Relaxed structures from a DFT study of an O vacancy near the interface of amorphous HfO2 on amorphous InGaZnO4

They can include metastable forms and reference structures, such as a clean host or a free molecule. Learned potentials proposed many of the starting structures, and made any amorphous part.

A periodic cell (Ga20Hf40In20O159Zn20, charge +2), relaxed in r2SCAN:
259
Lattice="11 0 0 0 11 0 0 0 26.3517" pbc="T T T"
O 7.837 1.07 0.079
O 6.003 8.432 0.124
In 1.677 9.364 0.236
O 4.348 5.72 0.414
O 5.151 0.116 0.476
O 3.388 8.303 0.649
Ga 0.841 4.352 0.73
In 9.504 2.169 0.882
O 10.364 5.624 0.871
Zn 5.189 2.046 0.995
O 0.173 7.979 1.151
Zn 6.912 7.5 1.591
O 7.595 9.792 1.556
O 7.139 5.444 1.661
In 4.814 9.582 1.819
In 1.853 1.075 1.902
In 9.653 9.53 1.878
O 0.701 10.315 1.882
O 0.707 2.853 1.991
O 1.804 5.367 2.039
Zn 7.221 0.602 2.109
In 3.578 6.63 2.124
O 3.621 2.206 2.233
Ga 8.966 5.52 2.182
O 8.707 7.438 2.344
O 6.548 2.424 2.391
Ga 0.617 6.797 2.52
O 9.197 3.694 2.599
O 9.187 0.921 2.698
Zn 6.139 4.227 2.828
O 5.274 7.74 2.793
O 3.177 10.492 2.818
Zn 2.956 3.839 2.951
O 1.981 7.834 3.165
O 4.532 4.943 3.54
O 5.8 10.847 3.454
Ga 1.635 9.64 3.569
Zn 4.205 0.978 3.717
O 10.418 5.935 3.661
Zn 8.145 2.478 3.803
In 0.061 3.849 3.785
O 10.212 9.251 3.954
O 1.17 0.601 4.123
In 8.994 7.557 4.54
In 10.128 0.326 4.594
O 1.955 3.942 4.639
O 7.571 5.877 4.601
In 5.668 6.954 4.696
Ga 6.728 10.247 4.898
O 7.109 8.501 5.044
O 10.085 2.617 5.149
O 6.834 3.138 5.11
O 3.592 6.699 5.133
O 8.116 0.482 5.282
O 3.719 1.74 5.449
O 2.069 9.445 5.436
In 3.566 4.673 5.7
Zn 5.477 2.053 6.003
Ga 7.206 4.702 5.975
In 1.97 0.576 6.094
Ga 2.913 7.996 6.17
O 5.538 5.411 6.445
O 5.91 10.982 6.433
O 9.778 7.489 6.524
O 10.882 10.698 6.532
Zn 0.267 8.783 6.762
Ga 10.551 2.999 6.88
O 4.612 8.414 6.906
Ga 7.738 0.863 7.071
O 0.068 4.698 7.36
O 1.669 7.435 7.388
O 0.928 1.883 7.542
O 8.299 4.823 7.471
Ga 9.751 6.001 7.551
Ga 4.74 10.104 7.561
O 6.514 2.185 7.698
O 9.175 2.081 7.786
O 3.132 4.328 7.826
Zn 5.396 6.856 7.779
O 3.026 10.762 7.793
Zn 1.655 5.673 8.151
O 8.416 10.552 8.168
In 10.389 0.374 8.504
Zn 2.099 2.821 8.682
O 6.994 7.244 8.818
O 0.565 9.504 8.871
In 7.819 3.309 8.99
Zn 5.496 1.449 9.205
O 5.465 10.55 9.2
O 10.246 6.555 9.317
In 7.851 8.987 9.282
Ga 2.324 9.971 9.33
O 4.469 6.247 9.384
O 3.937 2.471 9.545
Ga 4.268 4.38 9.533
O 3.689 8.807 9.88
O 6.152 4.323 9.98
Ga 0.014 8.159 10.047
O 2.027 5.739 10.091
O 9.869 0.811 10.492
O 6.885 1.811 10.491
O 1.38 2.93 10.521
O 8.966 3.856 10.625
In 6.348 6.35 10.607
Ga 3.148 7.153 10.574
O 2.088 0.178 10.652
O 9.432 8.822 10.657
Ga 9.59 5.592 10.782
Ga 5.049 9.704 10.844
O 6.88 9.448 11.089
O 1.486 8.113 11.158
In 8.047 0.395 11.449
In 3.023 1.902 11.364
O 3.638 4.21 11.545
Ga 1.644 4.503 11.453
Zn 0.385 0.274 11.559
O 8.171 6.391 11.604
Zn 6.734 3.237 11.832
O 10.931 5.088 11.92
O 4.643 6.941 11.891
In 9.817 3.087 12.459
O 4.608 9.838 12.602
In 8.9 8.537 12.722
O 10.955 9.786 12.745
Ga 4.407 5.324 12.81
O 7.966 2.094 12.951
O 6.126 4.58 13.042
Ga 1.077 8.309 13.029
O 0.066 1.573 13.103
O 3.08 1.206 13.266
O 8.248 10.534 13.311
O 1.561 3.921 13.362
O 2.093 6.676 13.426
O 10.514 7.308 13.392
Zn 5.7 8.479 13.426
Zn 7.791 5.812 13.617
O 7.339 7.688 13.733
O 9.458 4.555 13.957
Hf 0.337 5.58 14.108
Zn 3.465 10.378 14.093
Zn 10.396 10.895 14.157
Hf 1.699 2.181 14.398
O 4.236 5.535 14.625
O 1.992 8.946 14.612
Hf 7.642 0.999 14.806
O 5.869 2.321 15.124
O 4.75 8.295 15.149
Hf 3.043 7.173 15.235
Hf 5.634 4.277 15.388
O 0.893 0.417 15.508
O 7.326 5.241 15.518
O 9.205 0.036 15.653
O 8.723 2.469 15.769
O 3.146 2.764 15.767
O 0.416 2.972 15.757
O 1.727 5.62 15.834
O 10.278 6.061 15.839
O 6.238 10.887 15.777
O 3.552 10.769 15.991
Hf 9.133 4.421 16.155
Hf 4.646 1.335 16.51
Hf 10.338 1.406 16.742
Hf 5.794 9.109 16.734
Hf 1.303 9.774 16.716
O 7.482 8.151 16.907
O 2.37 7.91 17.054
O 10.796 8.319 17.082
Hf 1.867 3.494 17.344
O 5.411 4.38 17.322
Hf 0.592 6.457 17.405
O 10.845 4.324 17.604
O 5.009 7.456 17.808
O 8.247 4.755 17.914
O 10.565 10.67 17.863
O 5.885 1.541 18.061
Hf 9.036 8.858 18.099
Hf 6.702 6.208 18.179
O 1.045 1.923 18.251
O 3.48 2.391 18.25
O 2.325 10.307 18.279
O 9.329 2.034 18.367
O 2.091 5.237 18.514
O 5.131 9.955 18.523
O 7.973 10.482 18.597
Hf 3.533 8.552 18.995
Hf 5.223 3.293 19.158
O 8.09 7.298 19.18
Hf 9.786 3.87 19.295
O 10.562 6.174 19.259
Hf 2.547 0.904 19.618
O 1.643 7.842 19.645
Hf 9.616 0.469 19.676
O 5.788 5.399 19.701
Hf 6.295 0.295 19.766
O 9.967 8.985 19.953
O 6.831 2.593 20.186
O 4.537 1.316 20.344
Hf 1.355 5.828 20.342
O 8.581 4.873 20.502
O 0.511 0.26 20.552
O 0.428 4.058 20.63
O 4.24 7.662 20.637
O 2.963 9.999 20.58
O 9.66 2.285 20.795
O 4.155 3.88 20.778
Hf 9.232 6.775 20.873
O 8.067 0.237 20.968
Hf 0.777 9.194 21.012
O 2.248 2.062 21.308
O 5.956 9.961 21.449
Hf 4.644 5.773 21.589
O 0.136 7.065 21.711
Hf 7.551 3.603 21.765
Hf 0.367 2.291 21.869
O 7.893 7.87 21.871
O 2.517 5.979 21.956
Hf 4.145 9.276 22.239
Hf 4.105 2.379 22.3
O 6.479 5.246 22.278
Hf 7.856 9.82 22.416
O 10.051 9.614 22.544
O 2.046 8.734 22.575
O 3.994 0.276 22.826
O 8.92 5.628 22.843
O 6.14 2.472 22.878
O 5.047 7.428 23.075
O 4.111 4.328 23.193
O 8.695 2.911 23.292
O 0.582 0.855 23.436
Hf 1.502 7.001 23.428
O 0.393 3.448 23.507
Hf 7.236 6.745 23.553
O 8.482 0.134 24.036
O 7.215 8.783 24.131
O 3.228 2.166 24.283
Hf 9.66 4.453 24.359
Hf 10.373 10.45 24.364
O 3.932 9.309 24.489
O 6.088 0.33 24.568
Hf 7.278 2.02 24.585
O 0.071 6.06 24.575
O 2.92 6.376 24.686
Hf 4.093 0.281 24.858
O 5.867 5.881 24.871
O 0.584 8.665 24.883
Hf 1.171 2.098 24.992
Hf 3.954 4.367 25.158
O 8.48 6.369 25.248
Hf 4.552 7.458 25.276
O 8.205 3.627 25.633
O 5.525 3.091 25.731
Hf 7.241 10.048 25.801
O 10.771 0.826 25.916
O 10.716 3.361 25.92
Hf 10.141 7.301 25.858
O 9.272 9.269 25.918
O 2.227 3.716 26.02
O 2.353 0.425 26.12
Zn 6.795 4.838 26.217

A periodic cell (Ga20Hf40In20O159Zn20), relaxed in r2SCAN:
259
Lattice="11 0 0 0 11 0 0 0 26.3517" pbc="T T T"
O 7.832 1.054 0.06
O 6.011 8.396 0.122
In 1.695 9.321 0.243
O 4.338 5.711 0.437
O 5.157 0.084 0.454
Ga 0.821 4.346 0.733
O 3.405 8.268 0.675
In 9.486 2.17 0.91
O 10.316 5.583 0.871
Zn 5.203 2.023 1.011
O 0.196 7.953 1.13
O 7.596 9.785 1.541
Zn 6.958 7.51 1.614
O 7.151 5.434 1.724
In 4.829 9.565 1.821
In 1.852 1.058 1.904
In 9.671 9.567 1.879
O 0.718 10.304 1.851
O 0.717 2.855 1.994
O 1.815 5.381 1.987
Zn 7.24 0.597 2.084
O 3.629 2.166 2.199
In 3.632 6.598 2.233
O 6.612 2.425 2.338
Ga 8.97 5.516 2.263
O 8.772 7.466 2.303
Ga 0.653 6.792 2.501
O 9.239 0.863 2.657
O 9.206 3.667 2.681
O 5.346 7.753 2.803
O 3.191 10.468 2.792
Zn 2.927 3.788 2.902
Zn 6.196 4.194 2.962
O 1.985 7.847 3.153
O 5.822 10.866 3.412
O 4.494 4.876 3.465
O 10.453 5.939 3.642
Ga 1.637 9.645 3.586
Zn 4.201 0.946 3.721
In 0.087 3.848 3.828
Zn 8.136 2.422 3.853
O 10.321 9.297 3.936
O 1.242 0.62 4.107
O 7.696 5.963 4.541
In 9.122 7.605 4.533
In 10.214 0.376 4.616
O 1.988 4.008 4.594
In 5.804 7.158 4.771
Ga 6.812 10.365 4.849
O 6.765 3.268 5.011
O 3.687 6.815 4.952
O 7.283 8.642 4.975
O 8.175 0.646 5.222
O 10.255 2.588 5.235
O 3.76 1.729 5.415
O 2.156 9.488 5.422
In 3.667 4.784 5.567
Ga 7.292 4.784 5.916
In 2.051 0.619 6.139
Zn 5.449 2.135 6.108
Ga 3.008 8.019 6.114
O 5.664 5.587 6.298
O 5.98 0.034 6.365
O 9.913 7.522 6.478
O 10.99 10.715 6.519
O 4.747 8.416 6.798
Zn 0.398 8.797 6.783
Ga 10.725 3.013 6.985
Ga 7.811 0.913 7.078
O 0.064 4.774 7.331
O 8.35 4.829 7.42
O 1.794 7.46 7.356
Ga 4.885 10.099 7.528
O 3.366 4.587 7.594
Ga 9.735 6.084 7.567
O 1.081 1.884 7.705
O 6.583 2.207 7.667
O 9.274 2.099 7.77
Zn 5.437 6.841 7.776
O 3.163 10.716 7.777
Zn 1.737 5.578 7.956
O 8.512 10.548 8.098
In 10.461 0.396 8.483
O 7.225 7.221 8.52
O 0.691 9.627 8.937
In 7.904 3.325 8.981
O 5.741 10.406 9.114
O 4.086 2.554 9.246
In 7.505 9.138 9.201
Zn 5.568 1.359 9.302
Zn 2.229 2.135 9.325
O 10.246 6.744 9.288
Ga 4.274 4.381 9.411
O 4.61 6.256 9.431
Ga 2.484 10.028 9.375
O 2.074 5.461 9.904
O 3.623 8.712 9.95
O 6.254 4.28 10.021
Ga 10.881 8.392 10.06
O 7.218 1.723 10.293
O 9.295 3.914 10.407
In 6.628 6.328 10.368
Ga 2.954 6.99 10.418
O 10.22 0.896 10.485
O 2.573 0.402 10.566
O 9.241 9.095 10.603
Ga 9.858 5.629 10.714
O 1.202 2.733 10.845
O 6.558 8.399 10.983
O 1.316 7.894 11.098
In 8.445 0.446 11.355
Ga 4.83 8.781 11.395
Ga 1.81 4.314 11.47
O 3.709 4.313 11.511
Zn 0.89 0.764 11.558
O 8.37 6.304 11.577
Zn 6.381 2.928 11.79
O 0.129 5.16 11.935
O 4.189 7.065 11.922
In 4.292 1.075 11.967
In 9.906 3.142 12.289
In 8.678 8.337 12.538
O 0.441 10.03 12.554
Ga 4.462 5.426 12.749
O 4.697 9.947 12.782
O 8.077 2.055 12.851
O 6.109 4.513 13.03
Ga 1.062 8.362 12.97
O 7.972 10.362 13.025
O 0.055 1.682 13.219
O 10.452 7.467 13.359
O 1.658 4.039 13.459
Zn 7.747 5.704 13.519
O 2.924 0.923 13.554
O 2.002 6.829 13.583
O 7.211 7.563 13.715
O 9.479 4.539 13.891
Zn 6.168 9.118 13.963
Hf 0.323 5.654 14.06
Zn 10.743 10.844 14.065
Hf 1.7 2.279 14.352
Zn 3.399 10.209 14.426
Hf 7.705 0.954 14.626
O 4.24 5.575 14.6
O 1.888 8.964 14.866
O 5.888 2.22 15.128
O 4.643 8.377 15.22
O 9.357 0.055 15.336
Hf 5.609 4.236 15.283
Hf 3.013 7.151 15.339
O 6.583 10.467 15.422
O 7.294 5.182 15.476
O 0.959 0.367 15.673
O 8.69 2.416 15.76
O 0.421 2.903 15.801
O 3.125 2.857 15.795
O 10.242 6.035 15.797
O 1.695 5.564 15.889
Hf 9.092 4.387 16.085
O 4.053 10.745 16.229
Hf 4.575 1.552 16.6
Hf 10.309 1.359 16.671
Hf 5.641 9.213 16.824
Hf 1.072 9.652 16.808
O 7.309 8.071 17.006
O 2.209 7.825 17.169
O 10.598 8.215 17.166
O 5.379 4.275 17.251
Hf 1.804 3.49 17.362
Hf 0.499 6.389 17.413
O 10.78 4.304 17.586
O 4.855 7.458 17.78
O 10.4 10.619 17.841
O 8.207 4.771 17.865
O 5.856 1.495 18.083
Hf 6.629 6.211 18.1
Hf 8.874 8.778 18.172
O 1.011 1.904 18.303
O 9.298 2.013 18.333
O 3.442 2.412 18.282
O 2.244 10.267 18.253
O 2.009 5.204 18.564
O 7.851 10.451 18.61
O 5.065 9.884 18.705
Hf 3.414 8.516 19.026
Hf 5.197 3.315 19.186
O 7.973 7.228 19.237
Hf 9.709 3.85 19.27
O 10.48 6.121 19.289
Hf 9.522 0.468 19.647
Hf 2.47 0.873 19.62
O 5.682 5.392 19.637
O 1.544 7.822 19.727
Hf 6.207 0.252 19.833
O 9.863 8.923 19.991
O 6.78 2.598 20.211
O 4.474 1.302 20.365
Hf 1.273 5.801 20.378
O 0.407 0.233 20.536
O 8.494 4.832 20.48
O 0.343 4.026 20.643
O 2.86 9.99 20.605
O 4.158 7.644 20.671
O 9.569 2.271 20.794
O 4.101 3.866 20.792
Hf 9.163 6.713 20.898
O 8.011 0.204 20.983
Hf 0.669 9.178 21.068
O 2.178 2.031 21.311
O 5.908 9.931 21.513
Hf 4.58 5.759 21.593
Hf 7.524 3.586 21.797
O 0.055 7.012 21.762
Hf 0.29 2.265 21.865
O 7.859 7.835 21.904
O 2.455 5.944 21.98
Hf 4.05 2.359 22.307
O 6.42 5.235 22.253
Hf 4.075 9.245 22.262
Hf 7.822 9.789 22.44
O 1.986 8.702 22.598
O 10.033 9.575 22.562
O 3.94 0.247 22.834
O 8.841 5.539 22.838
O 6.087 2.463 22.884
O 5.003 7.397 23.095
O 4.064 4.312 23.207
O 8.647 2.869 23.338
O 0.541 0.828 23.43
O 0.337 3.417 23.508
Hf 1.453 6.971 23.46
Hf 7.175 6.712 23.566
O 8.46 0.077 24.044
O 7.175 8.748 24.141
O 3.193 2.14 24.28
Hf 9.608 4.43 24.398
Hf 10.35 10.42 24.391
O 6.067 0.309 24.548
O 3.892 9.283 24.508
Hf 7.214 2.022 24.618
O 0.018 6.029 24.595
O 2.884 6.357 24.708
Hf 4.068 0.261 24.864
O 5.827 5.831 24.883
O 0.558 8.627 24.897
Hf 1.138 2.073 24.986
Hf 3.933 4.356 25.175
O 8.441 6.345 25.237
Hf 4.523 7.428 25.323
O 5.496 3.051 25.722
O 8.157 3.626 25.672
Hf 7.218 10.029 25.798
O 10.747 0.803 25.914
O 10.687 3.333 25.929
Hf 10.101 7.275 25.893
O 9.252 9.243 25.921
O 2.193 3.7 26.002
O 2.334 0.401 26.105
Zn 6.764 4.854 26.287

A periodic cell (Ga20Hf40In20O159Zn20, charge +1, net moment 1 μB), relaxed in r2SCAN:
259
Lattice="11 0 0 0 11 0 0 0 26.3517" pbc="T T T"
O 7.878 1.062 0.07
O 6.048 8.413 0.101
In 1.71 9.332 0.242
O 4.382 5.712 0.422
O 5.186 0.094 0.481
Ga 0.859 4.34 0.718
O 3.43 8.282 0.657
In 9.545 2.149 0.9
O 10.38 5.609 0.891
Zn 5.217 2.031 0.984
O 0.198 7.971 1.133
O 7.628 9.786 1.54
Zn 6.971 7.493 1.565
O 7.179 5.428 1.665
In 4.842 9.569 1.824
In 1.877 1.05 1.911
In 9.687 9.535 1.871
O 0.729 10.303 1.871
O 0.732 2.84 1.988
O 1.841 5.366 1.99
Zn 7.242 0.591 2.089
O 3.649 2.169 2.21
Ga 8.99 5.514 2.231
In 3.623 6.62 2.158
O 8.76 7.451 2.328
O 6.578 2.417 2.375
Ga 0.647 6.771 2.483
O 9.219 3.674 2.639
O 9.213 0.902 2.699
Zn 6.161 4.22 2.834
O 5.35 7.739 2.766
O 3.198 10.455 2.83
Zn 2.953 3.801 2.893
O 1.989 7.825 3.141
O 4.518 4.926 3.481
O 5.842 10.84 3.458
Ga 1.63 9.618 3.588
Zn 4.231 0.945 3.71
O 10.458 5.932 3.654
Zn 8.133 2.453 3.814
In 0.088 3.837 3.804
O 10.293 9.282 3.945
O 1.204 0.61 4.115
O 7.671 5.926 4.53
In 9.094 7.586 4.532
In 10.163 0.364 4.607
O 1.992 3.99 4.583
In 5.788 7.085 4.699
Ga 6.789 10.323 4.92
O 3.691 6.851 5.025
O 7.233 8.587 5.043
O 6.807 3.2 5.068
O 10.185 2.621 5.216
O 8.148 0.591 5.294
O 3.744 1.697 5.414
O 2.063 9.439 5.458
In 3.625 4.819 5.559
Ga 7.271 4.757 5.904
Zn 5.435 2.148 6.043
In 1.997 0.625 6.096
Ga 3.003 8.036 6.196
O 5.64 5.55 6.323
O 5.974 0.034 6.463
O 9.864 7.52 6.503
O 10.918 10.72 6.521
Zn 0.364 8.785 6.753
O 4.714 8.479 6.895
Ga 10.604 3.044 6.963
Ga 7.726 0.966 7.103
O 0.043 4.762 7.419
O 8.329 4.836 7.415
O 1.774 7.441 7.417
O 0.973 1.91 7.643
O 3.25 4.506 7.574
Ga 9.718 6.082 7.595
Ga 4.819 10.157 7.596
O 6.457 2.262 7.713
Zn 5.563 6.912 7.722
O 3.087 10.758 7.741
O 9.166 2.14 7.796
Zn 1.696 5.606 8.07
O 8.375 10.634 8.219
In 10.382 0.383 8.457
O 7.238 7.159 8.658
O 0.57 9.546 8.872
In 7.784 3.43 8.986
Zn 1.998 2.202 9.217
Ga 4.156 4.533 9.249
In 7.688 9.04 9.242
Zn 5.442 1.53 9.296
O 4.537 6.397 9.291
O 10.255 6.662 9.331
Ga 2.332 10.001 9.274
O 5.536 10.56 9.286
O 3.905 2.675 9.52
O 3.575 8.809 9.916
O 6.084 4.411 10.028
O 2.356 5.37 10.072
Ga 10.922 8.299 10.084
O 2.296 0.433 10.377
O 10.149 0.942 10.425
O 7.021 1.869 10.369
Ga 3.115 7.073 10.529
O 9.067 3.918 10.565
In 6.348 6.496 10.57
O 9.308 9.007 10.626
Ga 9.642 5.656 10.772
Ga 4.944 9.643 10.872
O 1.419 2.708 11.003
O 6.507 8.657 10.96
O 1.399 7.88 11.099
In 8.369 0.64 11.349
Zn 0.731 0.667 11.602
In 3.542 1.9 11.639
Ga 1.691 4.396 11.649
O 8.208 6.409 11.623
Zn 6.593 3.255 11.778
O 0.001 5.206 11.916
O 4.511 6.864 11.898
O 3.502 4.038 12.115
In 9.813 3.236 12.486
O 0.269 9.958 12.537
In 8.652 8.44 12.587
O 4.57 9.886 12.638
O 7.911 2.164 12.879
Ga 4.435 5.341 12.919
Ga 1.059 8.343 12.975
O 8.004 10.481 12.984
O 6.154 4.585 13.131
O 10.774 1.578 13.207
O 2.641 1.024 13.305
O 10.415 7.492 13.394
Zn 5.595 8.463 13.425
O 2.026 6.707 13.465
O 1.198 3.929 13.604
Zn 7.748 5.804 13.711
O 7.215 7.646 13.801
O 9.386 4.622 13.996
Zn 10.329 10.734 13.965
Zn 3.329 10.35 14.123
Hf 0.242 5.722 14.15
Hf 1.442 2.14 14.475
Hf 7.429 0.965 14.616
O 1.921 8.921 14.666
O 4.269 5.563 14.753
O 5.66 2.272 15.038
O 4.696 8.331 15.18
Hf 3.01 7.17 15.268
Hf 5.67 4.248 15.393
O 8.991 10.888 15.355
O 0.685 0.335 15.505
O 8.433 2.364 15.705
O 7.342 5.219 15.667
O 6.108 10.849 15.713
O 2.89 2.647 15.838
O 1.651 5.689 15.83
O 0.096 2.809 15.925
O 10.196 6.026 15.916
O 3.378 10.761 16.042
Hf 9.189 4.276 16.2
Hf 4.535 1.296 16.517
Hf 10.005 1.174 16.565
Hf 5.824 9.052 16.737
Hf 1.319 9.767 16.712
O 7.51 8.086 16.901
O 2.404 7.904 17.106
O 10.812 8.285 17.106
O 5.381 4.261 17.32
Hf 0.596 6.434 17.446
Hf 1.773 3.376 17.483
O 10.888 4.355 17.647
O 5.057 7.399 17.804
O 10.498 10.626 17.808
O 5.857 1.471 18.032
O 8.3 4.633 17.953
Hf 6.747 6.119 18.123
Hf 9.041 8.775 18.119
O 9.338 2.005 18.285
O 3.475 2.292 18.257
O 2.263 10.296 18.335
O 2.115 5.168 18.547
O 5.125 9.907 18.507
O 7.979 10.432 18.544
O 1.032 2.007 18.662
Hf 3.546 8.513 18.995
Hf 5.224 3.222 19.149
O 8.111 7.202 19.172
Hf 9.834 3.798 19.304
O 10.584 6.142 19.309
Hf 9.671 0.44 19.633
Hf 6.316 0.256 19.739
Hf 2.562 0.863 19.681
O 5.832 5.312 19.668
O 1.66 7.788 19.661
O 9.978 8.945 19.957
O 6.849 2.513 20.16
O 4.563 1.28 20.365
Hf 1.385 5.784 20.371
O 8.63 4.795 20.529
O 0.514 0.179 20.603
O 4.273 7.6 20.622
O 3.001 9.934 20.596
O 0.427 4.051 20.722
O 9.694 2.219 20.752
O 4.17 3.838 20.781
O 8.112 0.177 20.915
Hf 9.255 6.707 20.896
Hf 0.79 9.134 21.026
O 2.271 2.008 21.385
O 5.984 9.932 21.433
Hf 4.677 5.73 21.572
Hf 7.542 3.548 21.732
O 0.161 7.036 21.738
O 7.901 7.837 21.846
Hf 0.38 2.249 21.873
O 2.555 5.95 21.976
Hf 4.181 9.237 22.24
Hf 4.128 2.343 22.317
O 6.514 5.213 22.266
Hf 7.898 9.785 22.387
O 2.078 8.699 22.589
O 10.069 9.559 22.562
O 4.029 0.234 22.835
O 6.166 2.429 22.876
O 8.957 5.648 22.854
O 5.081 7.395 23.07
O 8.726 2.892 23.244
O 4.148 4.294 23.201
Hf 1.53 6.974 23.444
O 0.602 0.821 23.45
O 0.412 3.405 23.52
Hf 7.252 6.731 23.549
O 8.51 0.124 24.015
O 7.251 8.77 24.11
O 3.258 2.127 24.296
Hf 9.69 4.425 24.335
Hf 10.396 10.42 24.368
O 3.962 9.273 24.495
O 6.115 0.315 24.576
Hf 7.321 1.993 24.569
O 0.097 6.025 24.594
O 2.95 6.345 24.695
Hf 4.12 0.245 24.864
O 5.89 5.852 24.867
O 0.611 8.634 24.884
Hf 1.196 2.067 25.001
Hf 3.987 4.349 25.166
O 8.488 6.363 25.256
Hf 4.58 7.428 25.292
O 8.227 3.615 25.586
O 5.558 3.078 25.731
Hf 7.27 10.03 25.789
O 10.795 0.802 25.925
O 10.73 3.343 25.923
Hf 10.156 7.274 25.861
O 9.297 9.253 25.907
O 2.25 3.692 26.014
O 2.38 0.39 26.121
Zn 6.839 4.826 26.217
